Relaxed structures: I-42d CaGeN2(100) on Fddd Sc2S3(001)

2 cells of CaGeN2(100) on 2 of Sc2S3(001), with [001] along [100]; the film is strained by +4.5% and −4.5% in the plane and −0.1% along its normal. The learned potential PET-MAD placed the film on the substrate, for up to three pairs of terminations. DFT then relaxed up to 6 Å on each side of the interface, with the rest of the substrate held and the rest of the film rigid, and the same atoms of each slab alone.

The interface (28 Ca, 28 Ge, 56 N, 48 S and 32 Sc atoms), relaxed in r2SCAN+rVV10:
192
Lattice="-4.2809 6.0181 0 -8.4602 -6.0181 0 0 0 53.76" pbc="T T F"
S -8.631 -1.587 6.923
S -2.26 -1.587 6.923
S -10.482 1.589 6.927
S -4.112 1.589 6.927
Sc -10.602 -3.004 7.188
Sc -4.231 -3.004 7.188
Sc -7.418 -3.007 8.664
Sc -9.556 0.003 8.7
Sc -3.186 0.003 8.7
Sc -5.329 3.011 8.664
S -11.659 -1.502 8.793
S -5.288 -1.502 8.793
S -7.459 1.504 8.793
S -1.088 1.504 8.793
S -6.328 -4.445 10.528
S -8.501 -1.571 10.528
S -4.239 1.573 10.528
S -6.412 4.447 10.528
Sc -4.231 -3.009 10.644
Sc -2.141 3.01 10.644
Sc -7.415 -3.009 12.405
Sc -5.326 3.009 12.405
S -9.531 -4.447 12.464
S -5.3 -1.571 12.464
S -7.441 1.571 12.464
S -3.211 4.447 12.464
Sc -6.371 0 14.198
Sc 0 0 14.198
S -6.379 -4.466 14.25
Sc -4.23 -3.009 14.303
S -8.452 -1.552 14.25
S -4.289 1.552 14.25
Sc -2.14 3.009 14.303
S -6.362 4.467 14.25
S -9.468 -4.535 16.037
S -5.363 -1.483 16.037
S -7.378 1.483 16.037
S -3.273 4.535 16.037
Sc -7.415 -3.009 16.096
Sc -5.326 3.009 16.096
Sc -6.371 0 17.919
Sc 0 0 17.919
S -6.408 -4.492 17.977
S -8.423 -1.526 17.977
S -4.318 1.526 17.977
S -6.333 4.492 17.977
Sc -9.556 0 19.711
Sc -3.185 0 19.711
Sc -7.415 -3.009 19.817
S -5.334 -1.457 19.764
S -7.407 1.457 19.764
S -1.037 1.457 19.764
Sc -5.326 3.009 19.817
S -3.244 4.561 19.764
S -8.486 -1.438 21.55
S -2.115 -1.438 21.55
Sc -6.371 0 21.609
Sc 0 0 21.609
S -10.626 1.438 21.55
S -4.255 1.438 21.55
S -5.31 -1.415 23.444
Sc -3.187 0.061 23.441
S -11.646 -1.496 23.503
Sc -9.543 -0.076 23.462
S -1.086 1.451 23.499
S -7.363 1.29 23.614
Sc -4.219 -2.943 24.934
S -6.366 -4.455 25.068
S -6.386 4.422 25.107
Sc -4.337 5.961 25.271
S -8.603 -1.376 25.418
S -4.221 1.382 25.362
Sc -2.138 2.972 25.372
Sc -6.328 -0.173 25.503
S -5.1 -1.88 26.943
S -1.113 1.395 26.994
Sc -9.831 0.444 27.073
S -11.578 -1.456 27.222
Sc -3.062 -0.292 27.159
S -7.223 0.966 27.776
N -1.978 -1.223 28.697
N -10.424 1.452 28.686
N -4.192 0.58 28.83
N -8.537 -2.4 28.968
Ca -8.327 -5.812 29.267
Ca -4.829 2.997 29.26
Ca -8.254 3.169 29.496
Ge -6.969 -3.147 29.577
Ge -5.768 0.064 29.581
Ca -8.941 -0.096 29.855
Ge -2.781 -0.072 29.873
Ge -9.816 -2.991 30.032
N -6.071 -1.619 30.211
N -2.035 1.476 30.591
N -5.956 1.294 30.936
N -7.45 -3.937 31.207
N -10.114 -1.645 31.179
N -3.244 -1.008 31.347
N -8.789 1.604 31.443
N -4.554 4.509 31.39
Ca -3.971 1.43 32.334
Ca -8.074 -1.83 32.396
Ca -5.08 -1.577 32.42
Ge -11.467 -1.52 32.425
Ge -7.194 1.426 32.356
Ge -10.381 1.52 32.386
Ge -6.131 4.423 32.415
Ca -9.08 -4.868 32.479
N -11.024 0.048 33.311
N -6.62 2.884 33.308
N -7.358 0.077 33.664
N -5.882 -3.295 33.789
N -1.62 -0.426 33.85
N -3.165 3.2 33.753
N -8.757 -3.09 34.182
N -4.527 -0.081 34.182
Ge -10.351 -3.086 35.113
Ge -7.162 -3.094 35.112
Ca -12.494 -0.075 35.112
Ca -9.299 -0.085 35.111
Ge -6.121 -0.077 35.113
Ge -2.931 -0.085 35.112
Ca -8.264 2.934 35.112
Ca -5.069 2.924 35.111
N -6.643 -1.585 36.043
N -2.413 1.424 36.043
N -7.352 -4.361 36.468
N -10.16 -1.817 36.467
N -3.122 -1.352 36.468
N -5.93 1.192 36.467
N -8.782 1.423 36.896
N -4.552 4.432 36.896
Ca -9.273 -4.599 37.825
Ge -11.417 -1.589 37.826
Ca -8.239 -1.58 37.827
Ca -5.043 -1.59 37.825
Ge -10.376 1.428 37.827
Ge -7.187 1.42 37.826
Ca -4.009 1.429 37.827
Ge -6.146 4.437 37.827
N -10.899 -0.08 38.757
N -6.668 2.929 38.757
N -5.905 -3.322 39.182
N -1.675 -0.313 39.182
N -7.378 0.152 39.182
N -3.148 3.161 39.182
N -8.757 -3.09 39.611
N -4.527 -0.081 39.611
Ge -10.351 -3.086 40.541
Ge -7.162 -3.094 40.541
Ca -12.494 -0.075 40.541
Ca -9.299 -0.085 40.539
Ge -6.121 -0.077 40.541
Ge -2.931 -0.085 40.541
Ca -8.264 2.934 40.541
Ca -5.069 2.924 40.539
N -6.643 -1.585 41.472
N -2.413 1.424 41.472
N -7.269 -4.419 41.821
N -3.039 -1.41 41.821
N -10.095 -1.874 41.961
N -5.865 1.135 41.961
N -8.768 1.484 42.333
N -4.538 4.493 42.333
Ca -9.164 -4.631 43.132
Ca -4.934 -1.622 43.132
Ge -11.406 -1.518 43.247
Ge -7.176 1.491 43.247
Ca -8.154 -1.635 43.344
Ca -3.924 1.374 43.344
Ge -10.368 1.485 43.266
Ge -6.138 4.495 43.266
N -10.916 -0.028 44.195
N -6.686 2.981 44.195
N -6.152 -3.041 44.412
N -1.921 -0.032 44.412
N -7.544 0.32 44.694
N -3.314 3.329 44.694
N -8.855 -3.276 45.175
N -4.625 -0.267 45.175
Ge -6.305 -0.515 45.712
Ge -2.075 2.495 45.712
Ge -7.12 -3.282 46.035
Ge -2.89 -0.273 46.035
Ca -12.617 0.033 46.047
Ca -8.387 3.042 46.047
Ca -9.383 -0.35 46.155
Ca -5.153 2.66 46.155
N -10.787 1.264 46.846
N -6.557 4.273 46.846
N -7.097 -1.593 46.851
N -2.867 1.416 46.851

The strained slab of I-42d CaGeN2(100) alone (28 Ca, 28 Ge and 56 N atoms), relaxed in r2SCAN+rVV10:
112
Lattice="-4.2809 6.0181 0 -8.4602 -6.0181 0 0 0 32" pbc="T T F"
N -8.671 -3.263 6.946
N -4.441 -0.252 6.946
N -5.812 -4.125 6.989
N -1.583 -1.119 6.99
Ca -8.318 -5.657 7.405
Ca -4.085 -2.647 7.401
Ca -9.04 0.096 7.83
Ca -4.808 3.105 7.832
Ge -7.036 -3.158 7.868
Ge -2.806 -0.15 7.87
Ge -9.992 -3.065 8.084
Ge -5.763 -0.055 8.084
N -6.819 -1.402 8.61
N -2.584 1.605 8.613
N -10.251 -1.59 9.091
N -6.017 1.418 9.094
N -7.538 -4.006 9.491
N -3.311 -0.998 9.492
N -8.843 1.54 9.671
N -4.615 4.553 9.671
Ca -8.319 -1.638 10.544
Ca -4.085 1.368 10.545
Ge -11.492 -1.555 10.568
Ge -10.438 1.453 10.616
Ge -7.26 1.453 10.569
Ge -6.21 4.462 10.617
Ca -9.356 -4.71 10.658
Ca -5.131 -1.699 10.658
N -10.886 -0.105 11.517
N -6.655 2.903 11.518
N -7.32 0.076 11.858
N -3.091 3.087 11.859
N -5.842 -3.419 12.051
N -1.613 -0.41 12.051
N -8.739 -3.086 12.378
N -4.509 -0.077 12.378
Ge -10.333 -3.081 13.309
Ge -7.144 -3.089 13.308
Ca -12.477 -0.07 13.309
Ca -9.281 -0.081 13.307
Ge -6.103 -0.072 13.309
Ge -2.914 -0.08 13.308
Ca -8.246 2.939 13.309
Ca -5.051 2.928 13.307
N -6.625 -1.58 14.239
N -2.395 1.429 14.239
N -7.335 -4.356 14.664
N -10.143 -1.812 14.664
N -3.105 -1.347 14.664
N -5.913 1.197 14.664
N -8.764 1.428 15.093
N -4.534 4.437 15.093
Ca -9.256 -4.594 16.021
Ge -11.399 -1.584 16.023
Ca -8.221 -1.575 16.023
Ca -5.025 -1.585 16.021
Ge -10.359 1.433 16.023
Ge -7.169 1.425 16.023
Ca -3.991 1.434 16.023
Ge -6.129 4.442 16.023
N -10.881 -0.075 16.954
N -6.651 2.934 16.954
N -5.887 -3.317 17.378
N -1.657 -0.308 17.378
N -7.36 0.157 17.378
N -3.13 3.166 17.378
N -8.739 -3.086 17.807
N -4.509 -0.077 17.807
Ge -10.333 -3.081 18.738
Ge -7.144 -3.089 18.737
Ca -12.477 -0.07 18.738
Ca -9.281 -0.081 18.736
Ge -6.103 -0.072 18.738
Ge -2.914 -0.08 18.737
Ca -8.246 2.939 18.738
Ca -5.051 2.928 18.736
N -6.625 -1.58 19.668
N -2.395 1.429 19.668
N -7.251 -4.415 20.017
N -3.021 -1.405 20.017
N -10.077 -1.87 20.157
N -5.847 1.14 20.157
N -8.75 1.488 20.529
N -4.52 4.497 20.529
Ca -9.146 -4.626 21.328
Ca -4.916 -1.617 21.328
Ge -11.389 -1.513 21.443
Ge -7.158 1.496 21.443
Ca -8.137 -1.63 21.541
Ca -3.906 1.379 21.541
Ge -10.35 1.49 21.463
Ge -6.12 4.499 21.463
N -10.898 -0.023 22.391
N -6.668 2.986 22.391
N -6.134 -3.036 22.609
N -1.904 -0.027 22.609
N -7.527 0.325 22.89
N -3.297 3.334 22.89
N -8.837 -3.271 23.371
N -4.607 -0.262 23.371
Ge -6.287 -0.51 23.908
Ge -2.057 2.499 23.908
Ge -7.102 -3.277 24.231
Ge -2.872 -0.268 24.231
Ca -12.6 0.037 24.243
Ca -8.37 3.046 24.243
Ca -9.366 -0.345 24.352
Ca -5.135 2.664 24.352
N -7.079 -1.588 25.047
N -10.769 1.269 25.042
N -2.849 1.421 25.047
N -6.539 4.278 25.042

The interface (28 Ca, 28 Ge, 56 N, 48 S and 32 Sc atoms), relaxed in r2SCAN+rVV10:
192
Lattice="-4.2809 6.0181 0 -8.4602 -6.0181 0 0 0 53.76" pbc="T T F"
S -8.631 -1.587 6.541
S -2.26 -1.587 6.541
S -10.482 1.589 6.545
S -4.112 1.589 6.545
Sc -10.602 -3.004 6.806
Sc -4.231 -3.004 6.806
Sc -7.418 -3.007 8.281
Sc -9.556 0.003 8.318
Sc -3.186 0.003 8.318
Sc -5.329 3.011 8.281
S -11.659 -1.502 8.411
S -5.288 -1.502 8.411
S -7.459 1.504 8.41
S -1.088 1.504 8.41
S -6.328 -4.445 10.146
S -8.501 -1.571 10.146
S -4.239 1.573 10.146
S -6.412 4.447 10.146
Sc -4.231 -3.009 10.261
Sc -2.141 3.01 10.261
Sc -7.415 -3.009 12.023
Sc -5.326 3.009 12.023
S -9.531 -4.447 12.082
S -5.3 -1.571 12.082
S -7.441 1.571 12.082
S -3.211 4.447 12.082
Sc -6.371 0 13.815
Sc 0 0 13.815
S -6.379 -4.466 13.868
Sc -4.23 -3.009 13.921
S -8.452 -1.552 13.868
S -4.289 1.552 13.868
Sc -2.14 3.009 13.921
S -6.362 4.467 13.868
S -9.468 -4.535 15.655
Sc -7.415 -3.009 15.714
S -5.363 -1.483 15.655
S -7.378 1.483 15.655
Sc -5.326 3.009 15.714
S -3.273 4.535 15.655
Sc -6.371 0 17.536
Sc 0 0 17.536
S -6.408 -4.492 17.595
S -8.423 -1.526 17.595
S -4.318 1.526 17.595
S -6.333 4.492 17.595
Sc -9.556 0 19.329
Sc -3.185 0 19.329
Sc -7.415 -3.009 19.434
S -5.334 -1.457 19.382
S -7.407 1.457 19.382
S -1.037 1.457 19.382
Sc -5.326 3.009 19.434
S -3.244 4.561 19.382
S -8.486 -1.438 21.168
S -2.115 -1.438 21.168
Sc -6.371 0 21.227
Sc 0 0 21.227
S -10.626 1.438 21.168
S -4.255 1.438 21.168
Sc -3.206 0.018 23.031
S -11.63 -1.494 23.095
S -5.281 -1.455 23.095
Sc -9.537 -0.041 23.078
S -1.109 1.449 23.053
S -7.413 1.398 23.162
S -6.418 -4.406 24.661
Sc -4.244 -3.016 24.799
Sc -0.015 -0.008 24.774
S -6.341 4.411 24.777
Sc -10.486 -3.032 24.909
S -8.639 -1.342 25.023
Sc -6.36 -0.089 24.972
S -4.156 1.427 24.991
S -9.367 -4.559 26.604
S -5.125 -1.523 26.612
Sc -2.909 -0.203 26.641
S -3.356 4.335 26.774
S -7.747 1.149 26.869
Sc -10.368 0.726 26.969
N -10.924 -1.054 28.163
N -7.044 1.683 28.364
N -6.344 -4.03 28.465
N -2.275 -0.795 28.467
Ca -4.267 -2.505 29.058
Ca -5.075 3.405 29.144
Ca -8.385 -5.517 29.279
Ge -10.051 -2.383 29.33
Ge -7.35 -2.761 29.403
Ge -5.866 0.507 29.357
Ge -3.155 0.438 29.512
Ca -8.915 0.443 29.58
N -2.637 2.203 29.884
N -6.607 -1.116 29.981
N -5.943 1.645 30.809
N -9.986 -1.323 30.861
N -7.638 -3.64 31.017
N -4.554 4.93 31.095
N -3.226 -0.252 31.179
N -8.868 2.157 31.159
Ge -6.188 -4.038 32.127
Ca -9.605 -3.944 32.125
Ca -8.052 -1.272 32.135
Ge -11.401 -1.053 32.071
Ca -5.074 -1.056 32.099
Ge -1.833 -0.997 32.143
Ge -7.258 1.978 32.089
Ca -4.12 1.982 32.071
N -10.895 0.436 33.034
N -6.666 3.473 33.004
N -7.404 0.671 33.431
N -3.131 3.652 33.412
N -5.922 -2.773 33.48
N -1.6 0.18 33.555
N -8.768 -2.546 33.89
N -4.538 0.463 33.89
Ca -8.225 -5.549 34.821
Ge -10.362 -2.541 34.821
Ge -7.173 -2.549 34.82
Ca -3.995 -2.54 34.821
Ca -9.31 0.459 34.819
Ge -6.132 0.468 34.821
Ge -2.943 0.46 34.82
Ca -5.08 3.468 34.819
N -6.654 -1.04 35.751
N -2.424 1.969 35.751
N -7.364 -3.817 36.176
N -10.172 -1.273 36.175
N -3.134 -0.808 36.176
N -5.942 1.736 36.175
N -8.793 1.968 36.604
N -4.563 4.977 36.604
Ca -9.285 -4.055 37.533
Ge -6.107 -4.046 37.535
Ge -11.428 -1.045 37.534
Ca -8.25 -1.035 37.535
Ca -5.055 -1.046 37.533
Ge -1.877 -1.037 37.535
Ge -7.198 1.964 37.534
Ca -4.02 1.974 37.535
N -10.91 0.464 38.465
N -6.68 3.473 38.465
N -5.916 -2.777 38.89
N -1.686 0.232 38.89
N -7.389 0.697 38.89
N -3.159 3.706 38.89
N -8.768 -2.546 39.319
N -4.538 0.463 39.319
Ca -8.225 -5.549 40.249
Ge -10.362 -2.541 40.249
Ge -7.173 -2.549 40.249
Ca -3.995 -2.54 40.249
Ca -9.31 0.459 40.247
Ge -6.132 0.468 40.249
Ge -2.943 0.46 40.249
Ca -5.08 3.468 40.247
N -6.654 -1.04 41.18
N -2.424 1.969 41.18
N -10.265 -1.212 41.552
N -6.035 1.797 41.552
N -7.47 -3.749 41.687
N -3.24 -0.74 41.687
N -8.899 2.016 42.045
N -4.669 5.024 42.045
Ca -8.269 -1.317 42.82
Ca -4.039 1.692 42.82
Ge -11.513 -1.101 42.931
Ge -7.283 1.908 42.931
Ca -9.386 -4.163 43.018
Ge -6.184 -4.099 43.02
Ca -5.156 -1.154 43.018
Ge -1.954 -1.09 43.02
N -11.01 0.386 43.955
N -6.78 3.395 43.955
N -7.376 0.433 44.065
N -3.146 3.442 44.065
N -5.951 -2.84 44.393
N -1.721 0.169 44.393
N -8.864 -2.584 44.827
N -4.634 0.425 44.827
Ca -9.189 0.04 45.551
Ca -4.959 3.049 45.551
Ge -10.568 -2.578 45.653
Ge -7.209 -2.445 45.71
Ge -6.338 0.431 45.653
Ge -2.979 0.564 45.71
Ca -8.26 -5.371 45.877
Ca -4.03 -2.362 45.877
N -10.565 1.514 47.066
N -6.335 4.523 47.066
N -9.46 1.865 47.241
N -5.23 4.874 47.241

The strained slab of I-42d CaGeN2(100) alone (28 Ca, 28 Ge and 56 N atoms), relaxed in r2SCAN+rVV10:
112
Lattice="-4.2809 6.0181 0 -8.4602 -6.0181 0 0 0 33.6" pbc="T T F"
Ca -4.086 -2.766 7.043
N -6.308 -3.578 7.448
N -7.498 1.183 7.465
Ca -8.257 -5.074 7.665
N -2.608 -1.087 7.71
N -11.463 -1.106 7.771
N -1.936 1.909 8.229
Ca -9.549 0.515 8.504
Ca -5.193 3.655 8.53
Ge -10.659 -2.364 8.677
Ge -2.674 0.316 8.739
Ge -6.551 0.628 8.8
Ge -6.711 -2.721 8.92
N -6.48 -1.042 9.553
N -5.919 1.775 10.044
N -7.448 -3.748 10.204
N -10.086 -1.877 10.333
N -8.867 1.811 10.447
N -2.936 0.237 10.522
N -4.568 4.762 10.513
Ca -9.423 -4.078 11.308
Ca -4.769 -1.173 11.327
Ca -8.125 -1.167 11.431
Ge -7.277 1.974 11.367
Ge -6.125 -4.127 11.48
Ge -11.434 -1.153 11.453
Ge -1.797 -0.947 11.499
Ca -4.167 2.015 11.462
N -6.9 3.581 12.208
N -10.885 0.354 12.35
N -5.893 -2.798 12.77
N -7.382 0.743 12.781
N -3.18 3.645 12.835
N -1.554 0.131 12.939
N -8.75 -2.57 13.22
N -4.52 0.439 13.22
Ca -8.207 -5.573 14.15
Ge -7.154 -2.573 14.149
Ca -3.976 -2.564 14.15
Ca -9.292 0.435 14.148
Ge -2.924 0.436 14.149
Ca -5.062 3.444 14.148
Ge -10.344 -2.566 14.15
Ge -6.114 0.444 14.15
N -6.636 -1.064 15.08
N -2.406 1.945 15.08
N -7.345 -3.841 15.505
N -10.153 -1.297 15.505
N -3.115 -0.832 15.505
N -5.923 1.712 15.505
N -8.775 1.943 15.934
N -4.545 4.953 15.934
Ca -9.266 -4.079 16.862
Ge -6.089 -4.07 16.864
Ge -11.41 -1.069 16.864
Ca -8.232 -1.059 16.864
Ca -5.036 -1.07 16.862
Ge -1.859 -1.061 16.864
Ge -7.18 1.94 16.864
Ca -4.002 1.95 16.864
N -10.892 0.44 17.795
N -6.661 3.449 17.795
N -5.898 -2.801 18.219
N -1.668 0.208 18.219
N -7.371 0.673 18.219
N -3.141 3.682 18.219
N -8.75 -2.57 18.648
N -4.52 0.439 18.648
Ca -8.207 -5.573 19.579
Ge -10.344 -2.566 19.579
Ge -7.154 -2.573 19.578
Ca -3.976 -2.564 19.579
Ca -9.292 0.435 19.577
Ge -6.114 0.444 19.579
Ge -2.924 0.436 19.578
Ca -5.062 3.444 19.577
N -6.636 -1.064 20.509
N -2.406 1.945 20.509
N -10.247 -1.236 20.882
N -6.017 1.773 20.882
N -7.451 -3.773 21.017
N -3.221 -0.764 21.017
N -8.881 1.991 21.374
N -4.651 5 21.374
Ca -8.251 -1.341 22.15
Ca -4.021 1.668 22.15
Ca -9.367 -4.188 22.348
Ge -6.166 -4.123 22.349
Ca -5.137 -1.178 22.348
Ge -11.495 -1.125 22.26
Ge -1.935 -1.114 22.349
Ge -7.265 1.884 22.26
N -10.992 0.362 23.285
N -6.762 3.371 23.285
N -7.357 0.409 23.395
N -3.127 3.418 23.395
N -5.932 -2.864 23.722
N -1.702 0.145 23.722
N -8.845 -2.608 24.156
N -4.615 0.401 24.156
Ca -9.171 0.016 24.881
Ca -4.941 3.025 24.881
Ge -10.55 -2.603 24.982
Ge -7.19 -2.469 25.039
Ge -6.319 0.406 24.982
Ge -2.96 0.54 25.039
Ca -8.242 -5.395 25.206
Ca -4.012 -2.386 25.206
N -10.547 1.49 26.396
N -6.317 4.499 26.396
N -9.441 1.841 26.571
N -5.211 4.85 26.571
